Relaxed structures from a DFT study of the reaction O-H* + GaMe3 → O-GaMe2* + CH4 (first ligand exchange) on hydroxylated rutile SnO2(110), with 4.7 terminal OH and 4.7 bridging OH per nm²

They can include metastable forms and reference structures, such as a clean host or a free molecule. Learned potentials proposed many of the starting structures, and made any amorphous part.

A slab (H24O108Sn48), relaxed in r2SCAN+rVV10 with the first 90 atoms held:
180
Lattice="11.7086 0 0 4.0184 10.9974 0 0 0 30" pbc="T T F"
H 0.828 0.143 6.003
H 3.453 1.976 6.006
H 6.062 3.806 6
H 8.692 5.643 6.003
H 11.317 7.475 6.007
H 13.927 9.304 6.001
O 2.922 1.295 6.444
O 5.537 3.125 6.444
O 8.164 4.962 6.444
O 10.786 6.794 6.445
O 13.402 8.622 6.445
O 4.319 10.459 6.444
H 6.565 1.755 6.693
H 9.187 3.588 6.692
H 11.807 5.422 6.694
H 2.718 7.256 6.695
H 5.341 9.089 6.694
H 7.963 10.921 6.693
O 7.095 1.01 7.107
O 9.716 2.843 7.107
O 12.337 4.676 7.109
O 3.249 6.51 7.108
O 5.871 8.343 7.108
O 8.492 10.176 7.108
O 9.669 0.12 8.24
O 12.29 1.953 8.241
O 3.202 3.786 8.242
O 5.824 5.619 8.24
O 8.445 7.452 8.241
O 11.066 9.284 8.242
Sn 2.659 1.777 8.392
Sn 5.279 3.61 8.392
Sn 7.901 5.443 8.391
Sn 10.522 7.275 8.392
Sn 13.143 9.109 8.392
Sn 4.056 10.942 8.392
Sn 8.5 1.793 8.464
Sn 11.122 3.626 8.466
Sn 2.034 5.459 8.466
Sn 4.655 7.292 8.465
Sn 7.277 9.125 8.466
Sn 9.898 10.958 8.466
O 4.719 1.633 8.638
O 7.339 3.466 8.635
O 9.961 5.299 8.638
O 12.582 7.132 8.639
O 3.494 8.965 8.635
O 6.116 10.798 8.637
O 7.262 0.776 9.745
O 9.883 2.609 9.745
O 12.504 4.442 9.746
O 3.417 6.274 9.745
O 6.038 8.107 9.745
O 8.659 9.94 9.746
O 11.658 0.071 10.449
O 2.571 1.904 10.45
O 5.192 3.738 10.449
O 7.813 5.571 10.449
O 10.434 7.403 10.45
O 13.055 9.236 10.45
Sn 1.314 0.911 11.747
O 5.114 1.058 11.712
Sn 3.936 2.744 11.747
O 7.735 2.891 11.712
Sn 6.556 4.577 11.747
O 10.356 4.724 11.713
Sn 9.178 6.41 11.747
O 12.977 6.557 11.713
Sn 11.799 8.243 11.747
O 3.89 8.39 11.713
Sn 14.42 10.076 11.748
O 6.511 10.223 11.714
Sn 7.173 0.905 11.802
Sn 9.794 2.737 11.802
Sn 12.415 4.57 11.802
Sn 3.328 6.403 11.802
Sn 5.949 8.236 11.802
Sn 8.57 10.069 11.803
O 9.226 0.759 11.857
O 11.847 2.592 11.857
O 2.76 4.425 11.857
O 5.381 6.258 11.858
O 8.002 8.091 11.858
O 10.623 9.924 11.857
O 2.657 1.782 13.054
O 5.278 3.615 13.054
O 7.899 5.448 13.054
O 10.52 7.281 13.055
O 13.141 9.114 13.055
O 4.054 10.947 13.054
O 7.123 0.976 13.848
O 9.744 2.809 13.848
O 12.365 4.642 13.848
O 3.278 6.475 13.848
O 5.899 8.308 13.848
O 8.52 10.141 13.848
O 9.641 0.165 15.044
O 12.263 1.998 15.044
O 3.175 3.831 15.044
O 5.796 5.664 15.044
O 8.418 7.497 15.044
O 11.039 9.329 15.044
Sn 11.694 0.02 15.1
Sn 2.607 1.853 15.1
Sn 5.228 3.686 15.1
Sn 7.849 5.519 15.1
Sn 10.47 7.351 15.1
Sn 13.092 9.184 15.101
Sn 5.845 0.013 15.155
O 4.666 1.699 15.19
Sn 8.466 1.846 15.154
O 7.287 3.532 15.19
Sn 11.087 3.679 15.155
O 9.908 5.365 15.19
Sn 13.708 5.512 15.154
O 12.53 7.198 15.19
Sn 4.621 7.345 15.155
O 3.442 9.031 15.19
Sn 7.242 9.178 15.155
O 6.063 10.863 15.19
O 7.21 0.851 16.452
O 9.831 2.684 16.452
O 12.452 4.517 16.452
O 3.365 6.35 16.452
O 5.986 8.183 16.452
O 8.607 10.015 16.452
O 11.607 0.146 17.157
O 2.519 1.979 17.157
O 5.14 3.812 17.157
O 7.762 5.645 17.157
O 10.383 7.478 17.157
O 13.004 9.31 17.157
O 5.063 1.12 18.265
O 7.684 2.953 18.265
O 10.305 4.786 18.265
O 12.927 6.619 18.265
O 3.839 8.452 18.265
O 6.46 10.285 18.266
Sn 1.281 0.961 18.436
Sn 3.903 2.793 18.436
Sn 6.524 4.626 18.436
Sn 9.145 6.459 18.436
Sn 11.766 8.292 18.437
Sn 14.387 10.125 18.436
Sn 7.123 0.976 18.509
Sn 9.744 2.809 18.509
Sn 12.365 4.642 18.509
Sn 3.278 6.475 18.509
Sn 5.899 8.308 18.51
Sn 8.52 10.141 18.509
O 9.2 0.801 18.661
O 11.821 2.634 18.661
O 2.734 4.467 18.661
O 5.355 6.3 18.661
O 7.976 8.133 18.661
O 10.597 9.966 18.661
O 2.687 1.743 19.794
O 5.309 3.575 19.794
O 7.93 5.409 19.795
O 10.551 7.241 19.795
O 13.172 9.075 19.795
O 4.084 10.908 19.795
H 3.218 0.997 20.207
H 5.839 2.829 20.207
H 8.46 4.663 20.207
H 11.082 6.495 20.207
H 13.702 8.329 20.207
H 4.615 10.162 20.207
O 6.863 1.459 20.458
O 9.485 3.292 20.458
O 12.105 5.125 20.458
O 3.019 6.958 20.458
O 5.639 8.791 20.458
O 8.262 10.624 20.458
H 6.334 0.778 20.898
H 8.958 2.611 20.9
H 11.576 4.444 20.898
H 2.493 6.277 20.9
H 5.11 8.11 20.899
H 7.734 9.943 20.9

A slab (C3GaH33O108Sn48), relaxed in r2SCAN+rVV10 with the first 90 atoms held:
193
Lattice="11.7086 0 0 4.0184 10.9974 0 0 0 30" pbc="T T F"
H 0.828 0.143 6.003
H 3.453 1.976 6.006
H 6.062 3.806 6
H 8.692 5.643 6.003
H 11.317 7.475 6.007
H 13.927 9.304 6.001
O 2.922 1.295 6.444
O 5.537 3.125 6.444
O 8.164 4.962 6.444
O 10.786 6.794 6.445
O 13.402 8.622 6.445
O 4.319 10.459 6.444
H 6.565 1.755 6.693
H 9.187 3.588 6.692
H 11.807 5.422 6.694
H 2.718 7.256 6.695
H 5.341 9.089 6.694
H 7.963 10.921 6.693
O 7.095 1.01 7.107
O 9.716 2.843 7.107
O 12.337 4.676 7.109
O 3.249 6.51 7.108
O 5.871 8.343 7.108
O 8.492 10.176 7.108
O 9.669 0.12 8.24
O 12.29 1.953 8.241
O 3.202 3.786 8.242
O 5.824 5.619 8.24
O 8.445 7.452 8.241
O 11.066 9.284 8.242
Sn 2.659 1.777 8.392
Sn 5.279 3.61 8.392
Sn 7.901 5.443 8.391
Sn 10.522 7.275 8.392
Sn 13.143 9.109 8.392
Sn 4.056 10.942 8.392
Sn 8.5 1.793 8.464
Sn 11.122 3.626 8.466
Sn 2.034 5.459 8.466
Sn 4.655 7.292 8.465
Sn 7.277 9.125 8.466
Sn 9.898 10.958 8.466
O 4.719 1.633 8.638
O 7.339 3.466 8.635
O 9.961 5.299 8.638
O 12.582 7.132 8.639
O 3.494 8.965 8.635
O 6.116 10.798 8.637
O 7.262 0.776 9.745
O 9.883 2.609 9.745
O 12.504 4.442 9.746
O 3.417 6.274 9.745
O 6.038 8.107 9.745
O 8.659 9.94 9.746
O 11.658 0.071 10.449
O 2.571 1.904 10.45
O 5.192 3.738 10.449
O 7.813 5.571 10.449
O 10.434 7.403 10.45
O 13.055 9.236 10.45
Sn 1.314 0.911 11.747
O 5.114 1.058 11.712
Sn 3.936 2.744 11.747
O 7.735 2.891 11.712
Sn 6.556 4.577 11.747
O 10.356 4.724 11.713
Sn 9.178 6.41 11.747
O 12.977 6.557 11.713
Sn 11.799 8.243 11.747
O 3.89 8.39 11.713
Sn 14.42 10.076 11.748
O 6.511 10.223 11.714
Sn 7.173 0.905 11.802
Sn 9.794 2.737 11.802
Sn 12.415 4.57 11.802
Sn 3.328 6.403 11.802
Sn 5.949 8.236 11.802
Sn 8.57 10.069 11.803
O 9.226 0.759 11.857
O 11.847 2.592 11.857
O 2.76 4.425 11.857
O 5.381 6.258 11.858
O 8.002 8.091 11.858
O 10.623 9.924 11.857
O 2.657 1.782 13.054
O 5.278 3.615 13.054
O 7.899 5.448 13.054
O 10.52 7.281 13.055
O 13.141 9.114 13.055
O 4.054 10.947 13.054
O 7.122 0.973 13.848
O 9.745 2.809 13.847
O 12.363 4.64 13.847
O 3.278 6.475 13.846
O 5.899 8.309 13.848
O 8.521 10.141 13.85
O 9.644 0.164 15.05
O 12.264 1.997 15.046
O 3.174 3.829 15.046
O 5.797 5.666 15.045
O 8.418 7.496 15.042
O 11.036 9.329 15.048
Sn 11.696 0.02 15.102
Sn 2.607 1.851 15.102
Sn 5.228 3.686 15.098
Sn 7.85 5.518 15.1
Sn 13.706 5.511 15.149
Sn 10.47 7.35 15.101
Sn 13.091 9.184 15.098
Sn 5.842 0.013 15.162
O 4.665 1.699 15.186
Sn 8.466 1.846 15.152
O 7.288 3.533 15.189
Sn 11.087 3.679 15.159
O 9.909 5.364 15.188
O 12.529 7.197 15.189
Sn 4.623 7.347 15.154
O 3.443 9.031 15.189
Sn 7.243 9.177 15.153
O 6.064 10.862 15.195
O 7.214 0.85 16.448
O 3.361 6.352 16.442
O 9.833 2.68 16.451
O 12.454 4.52 16.455
O 5.987 8.194 16.456
O 8.594 10.016 16.462
O 11.622 0.14 17.164
O 2.521 1.966 17.161
O 5.14 3.812 17.15
O 7.764 5.652 17.156
O 10.379 7.475 17.157
O 13.008 9.301 17.152
O 5.062 1.122 18.23
O 7.688 2.954 18.253
O 10.304 4.783 18.257
O 12.934 6.62 18.276
O 3.843 8.455 18.259
Sn 3.907 2.792 18.433
Sn 6.527 4.621 18.43
Sn 9.146 6.455 18.442
Sn 11.766 8.289 18.435
Sn 14.383 10.125 18.426
O 6.455 10.272 18.36
Sn 1.283 0.964 18.452
Sn 7.121 0.978 18.506
Sn 9.744 2.808 18.509
Sn 12.364 4.642 18.517
Sn 3.279 6.469 18.49
Sn 5.901 8.294 18.515
Sn 8.529 10.144 18.523
O 5.353 6.289 18.623
O 10.605 9.963 18.639
O 9.198 0.8 18.651
O 11.822 2.633 18.658
O 2.736 4.468 18.661
O 7.972 8.136 18.689
O 2.69 1.756 19.798
O 5.312 3.575 19.787
O 7.924 5.409 19.791
O 10.556 7.239 19.789
O 13.168 9.084 19.79
O 4.048 10.939 19.802
H 3.221 1.027 20.234
H 5.847 2.827 20.199
H 8.452 4.668 20.216
H 11.083 6.494 20.214
H 13.692 8.35 20.219
H 4.535 10.237 20.294
O 6.842 1.46 20.446
O 3.097 7.007 20.437
O 9.488 3.297 20.454
O 12.088 5.122 20.457
O 5.474 8.564 20.505
O 8.381 10.723 20.45
H 4.726 7.953 20.688
H 6.247 0.803 20.842
H 8.984 2.612 20.916
H 11.556 4.443 20.897
H 2.744 6.308 21.003
H 8.154 10.017 21.073
H 8.432 7.913 21.325
H 2.293 0.336 22.205
C 8.147 8.197 22.341
Ga 6.235 8.723 22.504
H 5.168 6.379 22.724
H 8.863 8.943 22.7
H 4.695 10.804 22.692
C 5.765 10.619 22.826
H 8.292 7.304 22.955
C 5.038 7.334 23.241
H 3.984 7.616 23.185
H 5.998 10.869 23.865
H 5.274 7.164 24.295

A slab (C3GaH33O108Sn48), relaxed in r2SCAN+rVV10 with the first 90 atoms held:
193
Lattice="11.7086 0 0 4.0184 10.9974 0 0 0 30" pbc="T T F"
H 0.828 0.143 6.003
H 3.453 1.976 6.006
H 6.062 3.806 6
H 8.692 5.643 6.003
H 11.317 7.475 6.007
H 13.927 9.304 6.001
O 2.922 1.295 6.444
O 5.537 3.125 6.444
O 8.164 4.962 6.444
O 10.786 6.794 6.445
O 13.402 8.622 6.445
O 4.319 10.459 6.444
H 6.565 1.755 6.693
H 9.187 3.588 6.692
H 11.807 5.422 6.694
H 2.718 7.256 6.695
H 5.341 9.089 6.694
H 7.963 10.921 6.693
O 7.095 1.01 7.107
O 9.716 2.843 7.107
O 12.337 4.676 7.109
O 3.249 6.51 7.108
O 5.871 8.343 7.108
O 8.492 10.176 7.108
O 9.669 0.12 8.24
O 12.29 1.953 8.241
O 3.202 3.786 8.242
O 5.824 5.619 8.24
O 8.445 7.452 8.241
O 11.066 9.284 8.242
Sn 2.659 1.777 8.392
Sn 5.279 3.61 8.392
Sn 7.901 5.443 8.391
Sn 10.522 7.275 8.392
Sn 13.143 9.109 8.392
Sn 4.056 10.942 8.392
Sn 8.5 1.793 8.464
Sn 11.122 3.626 8.466
Sn 2.034 5.459 8.466
Sn 4.655 7.292 8.465
Sn 7.277 9.125 8.466
Sn 9.898 10.958 8.466
O 4.719 1.633 8.638
O 7.339 3.466 8.635
O 9.961 5.299 8.638
O 12.582 7.132 8.639
O 3.494 8.965 8.635
O 6.116 10.798 8.637
O 7.262 0.776 9.745
O 9.883 2.609 9.745
O 12.504 4.442 9.746
O 3.417 6.274 9.745
O 6.038 8.107 9.745
O 8.659 9.94 9.746
O 11.658 0.071 10.449
O 2.571 1.904 10.45
O 5.192 3.738 10.449
O 7.813 5.571 10.449
O 10.434 7.403 10.45
O 13.055 9.236 10.45
Sn 1.314 0.911 11.747
O 5.114 1.058 11.712
Sn 3.936 2.744 11.747
O 7.735 2.891 11.712
Sn 6.556 4.577 11.747
O 10.356 4.724 11.713
Sn 9.178 6.41 11.747
O 12.977 6.557 11.713
Sn 11.799 8.243 11.747
O 3.89 8.39 11.713
Sn 14.42 10.076 11.748
O 6.511 10.223 11.714
Sn 7.173 0.905 11.802
Sn 9.794 2.737 11.802
Sn 12.415 4.57 11.802
Sn 3.328 6.403 11.802
Sn 5.949 8.236 11.802
Sn 8.57 10.069 11.803
O 9.226 0.759 11.857
O 11.847 2.592 11.857
O 2.76 4.425 11.857
O 5.381 6.258 11.858
O 8.002 8.091 11.858
O 10.623 9.924 11.857
O 2.657 1.782 13.054
O 5.278 3.615 13.054
O 7.899 5.448 13.054
O 10.52 7.281 13.055
O 13.141 9.114 13.055
O 4.054 10.947 13.054
O 7.122 0.973 13.848
O 9.746 2.808 13.848
O 12.364 4.639 13.848
O 3.278 6.475 13.846
O 5.899 8.308 13.848
O 8.522 10.141 13.85
O 9.644 0.163 15.049
O 12.264 1.997 15.046
O 3.174 3.829 15.046
O 5.797 5.665 15.046
O 8.418 7.496 15.043
O 11.036 9.329 15.049
Sn 11.696 0.019 15.102
Sn 2.607 1.851 15.102
Sn 5.228 3.685 15.098
Sn 7.85 5.518 15.1
Sn 13.706 5.51 15.149
Sn 10.47 7.35 15.1
Sn 13.091 9.184 15.098
Sn 5.842 0.013 15.162
O 4.666 1.698 15.186
Sn 8.466 1.845 15.152
O 7.288 3.532 15.189
Sn 11.087 3.678 15.159
O 9.909 5.363 15.188
O 12.529 7.197 15.189
Sn 4.623 7.347 15.154
O 3.443 9.031 15.19
Sn 7.244 9.177 15.152
O 6.064 10.862 15.195
O 7.214 0.849 16.449
O 3.361 6.352 16.442
O 9.833 2.679 16.451
O 12.454 4.519 16.455
O 5.987 8.192 16.456
O 8.595 10.015 16.461
O 11.622 0.14 17.163
O 2.521 1.966 17.161
O 5.14 3.81 17.15
O 7.764 5.651 17.156
O 10.379 7.475 17.156
O 13.007 9.301 17.152
O 5.062 1.121 18.231
O 7.688 2.953 18.255
O 10.305 4.782 18.257
O 12.935 6.62 18.277
O 3.844 8.455 18.259
Sn 3.907 2.792 18.434
Sn 6.528 4.62 18.43
Sn 9.147 6.454 18.441
Sn 11.766 8.288 18.434
Sn 14.384 10.124 18.426
O 6.455 10.271 18.356
Sn 1.283 0.963 18.452
Sn 7.121 0.977 18.506
Sn 9.745 2.807 18.509
Sn 12.365 4.641 18.516
Sn 3.279 6.469 18.49
Sn 5.902 8.293 18.515
Sn 8.528 10.144 18.523
O 5.354 6.289 18.621
O 10.604 9.961 18.642
O 9.198 0.799 18.652
O 11.823 2.632 18.658
O 2.737 4.467 18.662
O 7.973 8.135 18.691
O 2.69 1.754 19.798
O 5.312 3.575 19.788
O 7.925 5.408 19.792
O 10.558 7.236 19.788
O 13.167 9.084 19.789
O 4.049 10.938 19.802
H 3.224 1.023 20.23
H 5.846 2.827 20.201
H 8.451 4.668 20.217
H 11.084 6.491 20.212
H 13.691 8.351 20.219
H 4.537 10.234 20.292
O 6.841 1.456 20.447
O 3.1 7.009 20.437
O 8.371 10.726 20.449
O 9.491 3.294 20.455
O 12.089 5.118 20.457
O 5.476 8.566 20.504
H 4.726 7.958 20.685
H 6.245 0.799 20.842
H 8.992 2.608 20.919
H 11.557 4.436 20.893
H 2.755 6.309 21.006
H 8.144 10.019 21.071
H 8.442 7.909 21.344
H 2.183 0.298 22.209
C 8.162 8.232 22.349
Ga 6.232 8.694 22.512
H 5.2 6.333 22.59
H 8.862 9.011 22.666
H 4.626 10.715 22.763
C 5.705 10.569 22.858
H 8.339 7.373 23.002
C 5.094 7.234 23.202
H 4.036 7.5 23.243
H 5.971 10.836 23.885
H 5.404 6.968 24.216

A slab (C3GaH33O108Sn48), relaxed in r2SCAN+rVV10 with the first 90 atoms held:
193
Lattice="11.7086 0 0 4.0184 10.9974 0 0 0 30" pbc="T T F"
H 0.828 0.143 6.003
H 3.453 1.976 6.006
H 6.062 3.806 6
H 8.692 5.643 6.003
H 11.317 7.475 6.007
H 13.927 9.304 6.001
O 2.922 1.295 6.444
O 5.537 3.125 6.444
O 8.164 4.962 6.444
O 10.786 6.794 6.445
O 13.402 8.622 6.445
O 4.319 10.459 6.444
H 6.565 1.755 6.693
H 9.187 3.588 6.692
H 11.807 5.422 6.694
H 2.718 7.256 6.695
H 5.341 9.089 6.694
H 7.963 10.921 6.693
O 7.095 1.01 7.107
O 9.716 2.843 7.107
O 12.337 4.676 7.109
O 3.249 6.51 7.108
O 5.871 8.343 7.108
O 8.492 10.176 7.108
O 9.669 0.12 8.24
O 12.29 1.953 8.241
O 3.202 3.786 8.242
O 5.824 5.619 8.24
O 8.445 7.452 8.241
O 11.066 9.284 8.242
Sn 2.659 1.777 8.392
Sn 5.279 3.61 8.392
Sn 7.901 5.443 8.391
Sn 10.522 7.275 8.392
Sn 13.143 9.109 8.392
Sn 4.056 10.942 8.392
Sn 8.5 1.793 8.464
Sn 11.122 3.626 8.466
Sn 2.034 5.459 8.466
Sn 4.655 7.292 8.465
Sn 7.277 9.125 8.466
Sn 9.898 10.958 8.466
O 4.719 1.633 8.638
O 7.339 3.466 8.635
O 9.961 5.299 8.638
O 12.582 7.132 8.639
O 3.494 8.965 8.635
O 6.116 10.798 8.637
O 7.262 0.776 9.745
O 9.883 2.609 9.745
O 12.504 4.442 9.746
O 3.417 6.274 9.745
O 6.038 8.107 9.745
O 8.659 9.94 9.746
O 11.658 0.071 10.449
O 2.571 1.904 10.45
O 5.192 3.738 10.449
O 7.813 5.571 10.449
O 10.434 7.403 10.45
O 13.055 9.236 10.45
Sn 1.314 0.911 11.747
O 5.114 1.058 11.712
Sn 3.936 2.744 11.747
O 7.735 2.891 11.712
Sn 6.556 4.577 11.747
O 10.356 4.724 11.713
Sn 9.178 6.41 11.747
O 12.977 6.557 11.713
Sn 11.799 8.243 11.747
O 3.89 8.39 11.713
Sn 14.42 10.076 11.748
O 6.511 10.223 11.714
Sn 7.173 0.905 11.802
Sn 9.794 2.737 11.802
Sn 12.415 4.57 11.802
Sn 3.328 6.403 11.802
Sn 5.949 8.236 11.802
Sn 8.57 10.069 11.803
O 9.226 0.759 11.857
O 11.847 2.592 11.857
O 2.76 4.425 11.857
O 5.381 6.258 11.858
O 8.002 8.091 11.858
O 10.623 9.924 11.857
O 2.657 1.782 13.054
O 5.278 3.615 13.054
O 7.899 5.448 13.054
O 10.52 7.281 13.055
O 13.141 9.114 13.055
O 4.054 10.947 13.054
O 7.123 0.976 13.849
O 9.743 2.807 13.847
O 12.366 4.642 13.848
O 3.275 6.473 13.847
O 5.9 8.309 13.847
O 8.52 10.142 13.848
O 9.639 0.165 15.047
O 12.265 1.997 15.048
O 3.176 3.83 15.045
O 5.795 5.663 15.044
O 8.418 7.499 15.043
O 11.039 9.33 15.04
Sn 11.694 0.019 15.099
Sn 2.608 1.853 15.102
Sn 5.228 3.685 15.101
Sn 7.849 5.519 15.099
Sn 4.619 7.343 15.148
Sn 10.471 7.352 15.1
Sn 13.091 9.184 15.101
Sn 5.845 0.012 15.153
O 4.667 1.698 15.194
Sn 8.464 1.846 15.159
O 7.287 3.531 15.186
Sn 11.087 3.679 15.153
O 9.909 5.365 15.189
Sn 13.708 5.512 15.159
O 12.53 7.198 15.188
O 3.441 9.03 15.19
Sn 7.245 9.18 15.156
O 6.064 10.864 15.19
O 9.835 2.681 16.448
O 5.982 8.184 16.442
O 7.199 0.848 16.458
O 12.455 4.513 16.45
O 3.368 6.352 16.454
O 8.609 10.025 16.46
O 11.609 0.137 17.155
O 2.532 1.975 17.162
O 5.141 3.8 17.16
O 7.759 5.647 17.151
O 10.383 7.488 17.154
O 12.998 9.312 17.159
O 7.684 2.955 18.229
O 5.058 1.108 18.345
O 10.308 4.786 18.25
O 12.927 6.617 18.253
O 3.844 8.454 18.276
O 6.463 10.289 18.26
Sn 1.277 0.963 18.429
Sn 3.904 2.796 18.45
Sn 6.528 4.625 18.434
Sn 9.148 6.455 18.43
Sn 11.767 8.289 18.442
Sn 14.386 10.123 18.438
Sn 7.13 0.978 18.515
Sn 9.741 2.812 18.506
Sn 12.364 4.643 18.509
Sn 3.276 6.475 18.515
Sn 5.9 8.302 18.488
Sn 8.522 10.128 18.524
O 9.205 0.799 18.643
O 7.975 8.126 18.629
O 11.819 2.635 18.652
O 2.734 4.466 18.659
O 5.356 6.301 18.66
O 10.592 9.968 18.705
O 2.661 1.765 19.804
O 5.312 3.585 19.798
O 7.932 5.409 19.787
O 10.553 7.235 19.779
O 13.174 9.072 19.795
O 4.077 10.922 19.793
H 5.857 2.852 20.216
H 8.467 4.664 20.203
H 11.076 6.496 20.215
H 13.705 8.324 20.211
H 4.601 10.193 20.229
H 3.154 1.036 20.261
O 6.968 1.558 20.437
O 9.467 3.299 20.445
O 5.715 8.835 20.433
O 12.112 5.132 20.454
O 2.997 6.954 20.456
O 8.076 10.448 20.512
H 7.296 9.868 20.658
H 8.889 2.639 20.859
H 11.604 4.452 20.918
H 2.456 6.278 20.89
H 5.344 8.138 20.99
H 6.621 0.905 21.06
H 8.645 7.757 22.028
H 10.29 8.37 22.24
C 9.274 8.413 22.636
H 2.254 0.468 22.717
H 5.479 1.719 22.711
Ga 8.573 10.252 22.667
H 6.83 0.587 22.978
H 6.03 9.73 22.966
C 5.761 0.753 23.139
C 6.689 10.571 23.19
H 9.293 8.002 23.649
H 5.64 0.862 24.222
H 6.648 10.739 24.27

A slab (C3GaH33O108Sn48), relaxed in r2SCAN+rVV10 with the first 90 atoms held:
193
Lattice="11.7086 0 0 4.0184 10.9974 0 0 0 30" pbc="T T F"
H 0.828 0.143 6.003
H 3.453 1.976 6.006
H 6.062 3.806 6
H 8.692 5.643 6.003
H 11.317 7.475 6.007
H 13.927 9.304 6.001
O 2.922 1.295 6.444
O 5.537 3.125 6.444
O 8.164 4.962 6.444
O 10.786 6.794 6.445
O 13.402 8.622 6.445
O 4.319 10.459 6.444
H 6.565 1.755 6.693
H 9.187 3.588 6.692
H 11.807 5.422 6.694
H 2.718 7.256 6.695
H 5.341 9.089 6.694
H 7.963 10.921 6.693
O 7.095 1.01 7.107
O 9.716 2.843 7.107
O 12.337 4.676 7.109
O 3.249 6.51 7.108
O 5.871 8.343 7.108
O 8.492 10.176 7.108
O 9.669 0.12 8.24
O 12.29 1.953 8.241
O 3.202 3.786 8.242
O 5.824 5.618 8.24
O 8.445 7.452 8.241
O 11.066 9.284 8.242
Sn 2.659 1.777 8.392
Sn 5.279 3.61 8.392
Sn 7.901 5.443 8.391
Sn 10.522 7.275 8.392
Sn 13.143 9.109 8.392
Sn 4.056 10.942 8.392
Sn 8.5 1.793 8.464
Sn 11.122 3.626 8.466
Sn 2.034 5.459 8.466
Sn 4.655 7.292 8.465
Sn 7.277 9.125 8.466
Sn 9.898 10.958 8.466
O 4.719 1.633 8.638
O 7.339 3.466 8.635
O 9.961 5.299 8.638
O 12.582 7.132 8.638
O 3.494 8.965 8.635
O 6.116 10.798 8.637
O 7.262 0.776 9.745
O 9.883 2.609 9.745
O 12.504 4.442 9.746
O 3.417 6.274 9.746
O 6.038 8.107 9.745
O 8.659 9.94 9.746
O 11.658 0.071 10.449
O 2.571 1.904 10.45
O 5.192 3.738 10.449
O 7.813 5.57 10.449
O 10.434 7.403 10.45
O 13.056 9.236 10.45
Sn 1.314 0.911 11.747
O 5.114 1.058 11.712
Sn 3.936 2.744 11.747
O 7.735 2.891 11.712
Sn 6.556 4.577 11.747
O 10.356 4.724 11.713
Sn 9.178 6.41 11.747
O 12.977 6.557 11.713
Sn 11.799 8.243 11.747
O 3.89 8.39 11.713
Sn 14.42 10.076 11.748
O 6.511 10.223 11.714
Sn 7.173 0.904 11.802
Sn 9.794 2.737 11.802
Sn 12.415 4.57 11.802
Sn 3.328 6.403 11.802
Sn 5.949 8.236 11.802
Sn 8.57 10.069 11.802
O 9.226 0.759 11.857
O 11.847 2.592 11.857
O 2.76 4.425 11.858
O 5.381 6.258 11.858
O 8.002 8.091 11.858
O 10.623 9.924 11.857
O 2.657 1.782 13.054
O 5.278 3.615 13.054
O 7.899 5.448 13.054
O 10.52 7.28 13.054
O 13.141 9.114 13.054
O 4.054 10.947 13.054
O 7.123 0.973 13.848
O 9.746 2.808 13.848
O 12.364 4.64 13.847
O 3.279 6.475 13.846
O 5.899 8.309 13.848
O 8.522 10.141 13.85
O 9.645 0.164 15.049
O 12.264 1.997 15.046
O 3.174 3.829 15.046
O 5.797 5.666 15.045
O 8.418 7.496 15.042
O 11.037 9.329 15.048
Sn 11.697 0.02 15.102
Sn 2.608 1.851 15.101
Sn 5.229 3.686 15.098
Sn 7.851 5.518 15.1
Sn 13.706 5.51 15.149
Sn 10.47 7.35 15.1
Sn 13.091 9.184 15.098
Sn 5.842 0.013 15.162
O 4.666 1.699 15.186
Sn 8.466 1.846 15.152
O 7.288 3.532 15.189
Sn 11.088 3.678 15.158
O 9.909 5.364 15.188
O 12.529 7.197 15.188
Sn 4.623 7.347 15.154
O 3.443 9.031 15.189
Sn 7.244 9.177 15.152
O 6.064 10.862 15.195
O 7.214 0.849 16.448
O 3.361 6.352 16.442
O 9.834 2.68 16.451
O 12.454 4.52 16.455
O 5.987 8.193 16.456
O 8.594 10.016 16.461
O 5.141 3.811 17.15
O 11.622 0.14 17.163
O 2.521 1.966 17.16
O 7.764 5.652 17.155
O 10.379 7.475 17.157
O 13.008 9.301 17.152
O 5.062 1.122 18.229
O 7.688 2.953 18.253
O 10.305 4.783 18.257
O 12.934 6.62 18.276
O 3.844 8.455 18.26
Sn 3.908 2.792 18.432
Sn 6.528 4.621 18.43
Sn 9.147 6.455 18.441
Sn 11.766 8.289 18.435
Sn 14.384 10.124 18.426
O 6.455 10.272 18.359
Sn 1.283 0.964 18.451
Sn 7.121 0.978 18.505
Sn 9.745 2.808 18.509
Sn 12.364 4.642 18.517
Sn 3.279 6.469 18.49
Sn 5.902 8.293 18.515
Sn 8.529 10.144 18.523
O 5.354 6.289 18.623
O 10.605 9.962 18.64
O 9.198 0.8 18.651
O 11.823 2.633 18.658
O 2.736 4.468 18.66
O 7.973 8.136 18.69
O 2.691 1.755 19.797
O 5.313 3.575 19.787
O 7.925 5.409 19.791
O 10.556 7.239 19.789
O 13.169 9.083 19.79
O 4.048 10.94 19.802
H 3.223 1.025 20.231
H 5.847 2.826 20.198
H 8.453 4.668 20.215
H 11.083 6.493 20.213
H 13.693 8.349 20.218
H 4.535 10.238 20.295
O 6.84 1.459 20.445
O 3.096 7.006 20.437
O 8.378 10.725 20.449
O 9.488 3.297 20.454
O 12.089 5.122 20.457
O 5.479 8.563 20.505
H 4.733 7.952 20.69
H 6.244 0.803 20.841
H 8.985 2.612 20.916
H 11.558 4.442 20.896
H 2.741 6.306 21
H 8.151 10.018 21.073
H 8.42 7.866 21.362
H 2.238 0.34 22.178
C 8.152 8.226 22.359
Ga 6.233 8.734 22.508
H 8.871 8.998 22.648
H 5.209 6.373 22.728
H 4.659 10.785 22.699
C 5.734 10.624 22.819
H 8.312 7.384 23.038
C 5.054 7.327 23.239
H 3.995 7.588 23.169
H 5.98 10.893 23.85
H 5.28 7.167 24.296
